Relaxed structures: P-62m SrAs(10-10) on Fm-3m PbTe(111)

3 cells of SrAs(10-10) on 8 of PbTe(111), with [1-210] along [1-21]; the film is strained by −1.7% and −3.5% in the plane and +2.2% along its normal. The learned potential PET-MAD placed the film on the substrate, for up to three pairs of terminations. DFT then relaxed up to 6 Å on each side of the interface, with the rest of the substrate held and the rest of the film rigid, and the same atoms of each slab alone.

The interface (72 As, 48 Pb, 72 Sr and 48 Te atoms), relaxed in r2SCAN+rVV10:
240
Lattice="0 7.9703 0 -18.4067 0 0 0 0 64" pbc="T T F"
Pb -18.396 0.081 6.823
Pb -13.794 0.081 6.823
Pb -9.192 0.081 6.823
Pb -4.591 0.081 6.823
Te -13.811 2.635 8.309
Te -9.21 2.635 8.309
Te -4.608 2.635 8.309
Te -0.006 2.635 8.309
Te -16.099 6.653 8.292
Te -11.498 6.653 8.292
Te -6.896 6.653 8.292
Te -2.294 6.653 8.292
Pb -16.106 1.402 10.062
Pb -11.504 1.402 10.062
Pb -6.903 1.402 10.062
Pb -2.301 1.402 10.062
Pb -18.399 5.352 10.389
Pb -13.797 5.352 10.389
Pb -9.196 5.352 10.389
Pb -4.594 5.352 10.389
Te -13.805 0 12.12
Te -9.203 0 12.12
Te -4.602 0 12.12
Te 0 0 12.12
Te -16.106 3.985 12.12
Te -11.504 3.985 12.12
Te -6.902 3.985 12.12
Te -2.301 3.985 12.12
Pb -13.805 2.657 13.999
Pb -9.203 2.657 13.999
Pb -4.602 2.657 13.999
Pb 0 2.657 13.999
Pb -16.106 6.642 13.999
Pb -11.504 6.642 13.999
Pb -6.902 6.642 13.999
Pb -2.301 6.642 13.999
Te -16.106 1.328 15.878
Te -11.504 1.328 15.878
Te -6.902 1.328 15.878
Te -2.301 1.328 15.878
Te -13.805 5.314 15.878
Te -9.203 5.314 15.878
Te -4.602 5.314 15.878
Te 0 5.314 15.878
Pb -13.805 0 17.756
Pb -9.203 0 17.756
Pb -4.602 0 17.756
Pb 0 0 17.756
Pb -16.106 3.985 17.756
Pb -11.504 3.985 17.756
Pb -6.902 3.985 17.756
Pb -2.301 3.985 17.756
Te -13.805 2.657 19.635
Te -9.203 2.657 19.635
Te -4.602 2.657 19.635
Te 0 2.657 19.635
Te -16.106 6.642 19.635
Te -11.504 6.642 19.635
Te -6.902 6.642 19.635
Te -2.301 6.642 19.635
Pb -16.106 1.328 21.514
Pb -11.504 1.328 21.514
Pb -6.902 1.328 21.514
Pb -2.301 1.328 21.514
Pb -13.805 5.314 21.514
Pb -9.203 5.314 21.514
Pb -4.602 5.314 21.514
Pb 0 5.314 21.514
Te -16.234 3.99 23.342
Te -11.38 3.993 23.339
Te -9.18 0.054 23.408
Te -0.028 0.055 23.41
Te -6.911 3.962 23.369
Te -2.289 3.963 23.372
Te -13.806 7.957 23.362
Te -4.6 7.932 23.456
Pb -18.272 2.472 25.242
Pb -9.325 2.469 25.245
Pb -13.804 2.818 25.202
Pb -6.797 6.646 25.243
Pb -2.403 6.645 25.25
Pb -16.094 6.776 25.272
Pb -11.52 6.773 25.269
Pb -4.605 2.581 25.52
Te -15.812 1.342 26.933
Te -11.788 1.348 26.926
Te -13.811 5.48 27.061
Te -4.607 5.442 27.191
Te -6.727 1.078 27.281
Te -2.505 1.061 27.308
Pb -7.395 3.984 27.874
Pb -1.813 3.96 27.88
Te -18.144 6.772 27.92
Te -9.471 6.775 27.922
Pb -16.513 4.193 28.165
Pb -11.107 4.196 28.18
Sr -4.623 1.229 29.907
Sr -16.943 1.07 30.089
Sr -10.704 1.064 30.091
Sr -13.826 6.401 30.309
As -8.979 3.557 30.505
As -0.263 3.563 30.503
As -6.457 3.713 30.488
As -2.785 3.715 30.488
Sr -7.719 6.45 30.529
Sr -1.53 6.458 30.507
As -15.069 3.644 30.552
As -12.579 3.64 30.552
As -15.634 7.629 32.672
As -12.018 7.628 32.673
As -5.853 7.691 32.691
As -3.388 7.69 32.69
Sr -7.695 2.139 32.846
Sr -1.548 2.139 32.844
Sr -16.888 4.804 32.81
Sr -10.764 4.801 32.812
Sr -4.62 4.838 32.801
As -18.117 7.647 32.772
As -9.537 7.646 32.777
Sr -13.825 2.121 32.865
Sr -13.826 6.452 35.048
Sr -7.691 6.452 35.048
Sr -1.555 6.452 35.048
As -15.105 3.65 35.21
As -12.545 3.657 35.209
As -8.97 3.65 35.21
As -6.409 3.657 35.209
As -2.834 3.65 35.21
As -0.274 3.657 35.209
Sr -16.894 1.061 35.356
Sr -10.759 1.061 35.356
Sr -4.623 1.061 35.356
Sr -16.894 5.047 37.497
Sr -10.758 5.047 37.497
Sr -4.623 5.047 37.497
As -15.105 7.636 37.643
As -12.545 7.642 37.645
As -8.97 7.636 37.643
As -6.409 7.642 37.645
As -2.834 7.636 37.643
As -0.274 7.642 37.645
Sr -13.826 2.467 37.805
Sr -7.691 2.467 37.805
Sr -1.555 2.467 37.805
Sr -16.893 0.801 40.084
Sr -10.758 0.801 40.084
Sr -4.622 0.801 40.084
As -18.136 3.675 40.083
As -15.651 3.674 40.085
As -12.001 3.675 40.083
As -9.515 3.674 40.085
As -5.865 3.675 40.083
As -3.379 3.674 40.085
Sr -13.826 6.187 40.084
Sr -7.69 6.187 40.084
Sr -1.555 6.187 40.084
Sr -13.826 2.467 42.362
Sr -7.691 2.467 42.362
Sr -1.555 2.467 42.362
As -15.105 7.636 42.524
As -12.545 7.642 42.523
As -8.97 7.636 42.524
As -6.409 7.642 42.523
As -2.834 7.636 42.524
As -0.274 7.642 42.523
Sr -16.894 5.047 42.671
Sr -10.759 5.047 42.671
Sr -4.623 5.047 42.671
Sr -16.894 1.062 44.811
Sr -10.758 1.062 44.811
Sr -4.623 1.062 44.811
As -15.105 3.651 44.957
As -12.545 3.657 44.96
As -8.97 3.651 44.957
As -6.409 3.657 44.96
As -2.834 3.651 44.957
As -0.274 3.657 44.96
Sr -13.826 6.452 45.119
Sr -7.691 6.452 45.119
Sr -1.555 6.452 45.119
Sr -13.826 2.201 47.398
Sr -7.69 2.201 47.398
Sr -1.555 2.201 47.398
Sr -16.893 4.786 47.398
Sr -10.758 4.786 47.398
Sr -4.622 4.786 47.398
As -18.136 7.66 47.397
As -15.651 7.659 47.399
As -12.001 7.66 47.397
As -9.515 7.659 47.399
As -5.865 7.66 47.397
As -3.379 7.659 47.399
Sr -13.826 6.452 49.677
Sr -7.691 6.452 49.677
Sr -1.555 6.452 49.677
As -15.105 3.65 49.839
As -12.545 3.657 49.838
As -8.97 3.65 49.839
As -6.409 3.657 49.838
As -2.834 3.65 49.839
As -0.274 3.657 49.838
Sr -16.894 1.061 49.985
Sr -10.759 1.061 49.985
Sr -4.623 1.061 49.985
Sr -16.894 5.047 52.126
Sr -10.758 5.047 52.126
Sr -4.623 5.047 52.126
As -15.105 7.636 52.272
As -12.545 7.642 52.274
As -8.97 7.636 52.272
As -6.409 7.642 52.274
As -2.834 7.636 52.272
As -0.274 7.642 52.274
Sr -13.826 2.467 52.434
Sr -7.691 2.467 52.434
Sr -1.555 2.467 52.434
Sr -16.894 0.78 54.707
Sr -10.758 0.78 54.707
Sr -4.623 0.78 54.707
Sr -13.829 6.178 54.657
Sr -7.694 6.178 54.657
Sr -1.558 6.178 54.657
As -18.139 3.665 54.778
As -15.644 3.662 54.781
As -12.003 3.665 54.778
As -9.508 3.662 54.781
As -5.867 3.665 54.778
As -3.373 3.662 54.781
Sr -13.825 2.308 56.919
Sr -7.689 2.308 56.919
Sr -1.554 2.308 56.919
As -15.074 7.62 57.08
As -12.581 7.619 57.073
As -8.939 7.62 57.08
As -6.446 7.619 57.073
As -2.803 7.62 57.08
As -0.31 7.619 57.073
Sr -16.892 5.313 57.168
Sr -10.757 5.313 57.168
Sr -4.621 5.313 57.168

The strained slab of P-62m SrAs(10-10) alone (72 As and 72 Sr atoms), relaxed in r2SCAN+rVV10:
144
Lattice="0 7.9703 0 -18.4067 0 0 0 0 40.32" pbc="T T F"
Sr -16.891 1.322 6.744
Sr -10.756 1.322 6.744
Sr -4.62 1.322 6.744
As -15.081 3.634 6.78
As -12.567 3.633 6.781
As -8.945 3.634 6.78
As -6.431 3.633 6.781
As -2.809 3.634 6.78
As -0.296 3.633 6.781
Sr -13.823 6.267 7.032
Sr -7.688 6.267 7.032
Sr -1.552 6.267 7.032
As -18.133 7.648 9.144
As -15.651 7.647 9.144
As -11.998 7.648 9.144
As -9.515 7.647 9.144
As -5.862 7.648 9.144
As -3.379 7.647 9.144
Sr -13.824 2.212 9.213
Sr -7.689 2.212 9.213
Sr -1.553 2.212 9.213
Sr -16.892 4.748 9.169
Sr -10.756 4.748 9.169
Sr -4.621 4.748 9.169
Sr -13.825 6.452 11.472
Sr -7.69 6.452 11.472
Sr -1.554 6.452 11.472
As -15.104 3.651 11.634
As -12.544 3.657 11.633
As -8.969 3.651 11.634
As -6.408 3.657 11.633
As -2.833 3.651 11.634
As -0.273 3.657 11.633
Sr -16.893 1.062 11.781
Sr -10.758 1.062 11.781
Sr -4.622 1.062 11.781
Sr -16.893 5.047 13.921
Sr -10.757 5.047 13.921
Sr -4.622 5.047 13.921
As -15.104 7.636 14.067
As -12.544 7.642 14.07
As -8.969 7.636 14.067
As -6.408 7.642 14.07
As -2.833 7.636 14.067
As -0.273 7.642 14.07
Sr -13.825 2.467 14.229
Sr -7.69 2.467 14.229
Sr -1.554 2.467 14.229
Sr -16.892 0.801 16.508
Sr -10.756 0.801 16.508
Sr -4.621 0.801 16.508
As -18.135 3.675 16.507
As -15.649 3.674 16.509
As -12 3.675 16.507
As -9.514 3.674 16.509
As -5.864 3.675 16.507
As -3.378 3.674 16.509
Sr -13.825 6.187 16.508
Sr -7.689 6.187 16.508
Sr -1.554 6.187 16.508
Sr -13.825 2.467 18.787
Sr -7.69 2.467 18.787
Sr -1.554 2.467 18.787
As -15.104 7.636 18.948
As -12.544 7.642 18.948
As -8.969 7.636 18.948
As -6.408 7.642 18.948
As -2.833 7.636 18.948
As -0.273 7.642 18.948
Sr -16.893 5.047 19.095
Sr -10.758 5.047 19.095
Sr -4.622 5.047 19.095
Sr -16.893 1.062 21.236
Sr -10.757 1.062 21.236
Sr -4.622 1.062 21.236
As -15.104 3.651 21.382
As -12.544 3.657 21.384
As -8.969 3.651 21.382
As -6.408 3.657 21.384
As -2.833 3.651 21.382
As -0.273 3.657 21.384
Sr -13.825 6.452 21.544
Sr -7.69 6.452 21.544
Sr -1.554 6.452 21.544
Sr -13.825 2.202 23.823
Sr -7.689 2.202 23.823
Sr -1.554 2.202 23.823
Sr -16.892 4.787 23.823
Sr -10.756 4.787 23.823
Sr -4.621 4.787 23.823
As -18.135 7.66 23.822
As -15.649 7.659 23.824
As -12 7.66 23.822
As -9.514 7.659 23.824
As -5.864 7.66 23.822
As -3.378 7.659 23.824
Sr -13.825 6.452 26.101
Sr -7.69 6.452 26.101
Sr -1.554 6.452 26.101
As -15.104 3.651 26.263
As -12.544 3.657 26.262
As -8.969 3.651 26.263
As -6.408 3.657 26.262
As -2.833 3.651 26.263
As -0.273 3.657 26.262
Sr -16.893 1.062 26.41
Sr -10.758 1.062 26.41
Sr -4.622 1.062 26.41
Sr -16.893 5.047 28.55
Sr -10.757 5.047 28.55
Sr -4.622 5.047 28.55
As -15.104 7.636 28.696
As -12.544 7.642 28.699
As -8.969 7.636 28.696
As -6.408 7.642 28.699
As -2.833 7.636 28.696
As -0.273 7.642 28.699
Sr -13.825 2.467 28.858
Sr -7.69 2.467 28.858
Sr -1.554 2.467 28.858
Sr -16.893 0.781 31.131
Sr -10.757 0.781 31.131
Sr -4.622 0.781 31.131
Sr -13.828 6.178 31.081
Sr -7.692 6.178 31.081
Sr -1.557 6.178 31.081
As -18.138 3.666 31.203
As -15.643 3.662 31.206
As -12.002 3.666 31.203
As -9.507 3.662 31.206
As -5.866 3.666 31.203
As -3.371 3.662 31.206
Sr -13.823 2.308 33.344
Sr -7.688 2.308 33.344
Sr -1.552 2.308 33.344
As -15.073 7.621 33.505
As -12.58 7.62 33.498
As -8.938 7.621 33.505
As -6.445 7.62 33.498
As -2.802 7.621 33.505
As -0.309 7.62 33.498
Sr -16.891 5.313 33.593
Sr -10.756 5.313 33.593
Sr -4.62 5.313 33.593
